Relaxed structures: Fm-3m Pt(100) on Pnma Sr2Sn(001)

6 cells of Pt(100) on 1 of Sr2Sn(001), with [011] along [010]; the film is strained by +0.5% and −3.9% in the plane and +2.5% along its normal. The learned potential PET-MAD placed the film on the substrate, for up to three pairs of terminations. DFT then relaxed up to 6 Å on each side of the interface, with the rest of the substrate held and the rest of the film rigid, and the same atoms of each slab alone.

The interface (Pt36Sn10Sr20), relaxed in r2SCAN+rVV10:
66
Lattice="5.3505 0 0 0 8.3881 0 0 0 50.4" pbc="T T F"
Sr 4.013 3.938 7.611
Sr 1.33 7.216 8.325
Sn 1.337 2.15 8.352
Sr 4.01 1.193 10.025
Sn 4.008 6.256 10.242
Sr 1.336 4.05 11.097
Sr 1.338 8.209 12.463
Sn 4.013 2.107 13.21
Sr 4.013 5.503 13.545
Sr 1.338 2.885 15.031
Sn 1.338 6.281 15.365
Sr 4.013 0.179 16.112
Sr 4.013 4.373 17.502
Sn 1.338 2.087 18.249
Sr 1.338 7.079 18.583
Sr 4.013 1.309 20.069
Sn 4.013 6.301 20.404
Sr 1.338 4.015 21.151
Sr 1.338 8.209 22.541
Sn 4.013 2.107 23.288
Sr 4.013 5.503 23.622
Sr 1.338 2.885 25.108
Sn 1.338 6.281 25.443
Sr 4.013 0.179 26.19
Sr 4.011 4.408 27.404
Sn 1.335 1.768 28.055
Sr 1.335 7.283 29.589
Sr 4.01 1.175 30.364
Sr 1.335 3.654 30.626
Sn 4.01 6.062 30.968
Pt 0.024 7.79 32.559
Pt 2.643 7.79 32.558
Pt 2.677 2.131 32.868
Pt 5.341 2.131 32.868
Pt 0.009 4.911 32.92
Pt 2.659 4.911 32.92
Pt 1.334 0.643 34.75
Pt 4.009 0.662 34.822
Pt 1.333 6.359 34.847
Pt 1.333 3.524 34.905
Pt 4.009 3.502 34.908
Pt 4.009 6.376 34.865
Pt 2.667 2.085 36.859
Pt 5.35 2.085 36.859
Pt 2.672 4.914 36.884
Pt 5.345 4.914 36.884
Pt 0 7.71 36.87
Pt 2.666 7.71 36.87
Pt 1.333 0.706 38.871
Pt 4.008 0.706 38.871
Pt 1.333 3.502 38.871
Pt 4.008 3.502 38.871
Pt 1.333 6.298 38.871
Pt 4.008 6.298 38.871
Pt 2.67 2.104 40.879
Pt 5.345 2.104 40.879
Pt 2.67 4.9 40.879
Pt 5.345 4.9 40.879
Pt 2.67 7.697 40.879
Pt 5.345 7.697 40.879
Pt 1.333 0.708 42.839
Pt 4.009 0.708 42.839
Pt 1.333 3.504 42.839
Pt 4.009 3.504 42.839
Pt 1.333 6.3 42.839
Pt 4.009 6.3 42.839

The strained slab of Fm-3m Pt(100) alone (Pt36), relaxed in r2SCAN+rVV10:
36
Lattice="5.3505 0 0 0 8.3881 0 0 0 23.04" pbc="T T F"
Pt 2.674 2.096 6.552
Pt 5.349 2.1 6.551
Pt 2.674 4.892 6.552
Pt 5.349 4.896 6.551
Pt 2.673 7.688 6.551
Pt 5.349 7.692 6.552
Pt 1.337 0.699 8.52
Pt 4.012 0.699 8.52
Pt 1.337 3.495 8.52
Pt 4.012 3.495 8.52
Pt 1.337 6.291 8.52
Pt 4.012 6.291 8.52
Pt 2.674 2.095 10.514
Pt 5.35 2.096 10.514
Pt 2.674 4.891 10.514
Pt 5.349 4.892 10.514
Pt 2.674 7.687 10.515
Pt 5.349 7.688 10.514
Pt 1.337 0.695 12.52
Pt 4.012 0.695 12.52
Pt 1.337 3.491 12.52
Pt 4.012 3.491 12.52
Pt 1.337 6.287 12.52
Pt 4.012 6.287 12.52
Pt 2.674 2.093 14.528
Pt 5.349 2.093 14.528
Pt 2.674 4.889 14.528
Pt 5.349 4.889 14.528
Pt 2.674 7.686 14.528
Pt 5.349 7.686 14.528
Pt 1.337 0.697 16.488
Pt 4.012 0.697 16.488
Pt 1.337 3.493 16.488
Pt 4.012 3.493 16.488
Pt 1.337 6.289 16.488
Pt 4.012 6.289 16.488
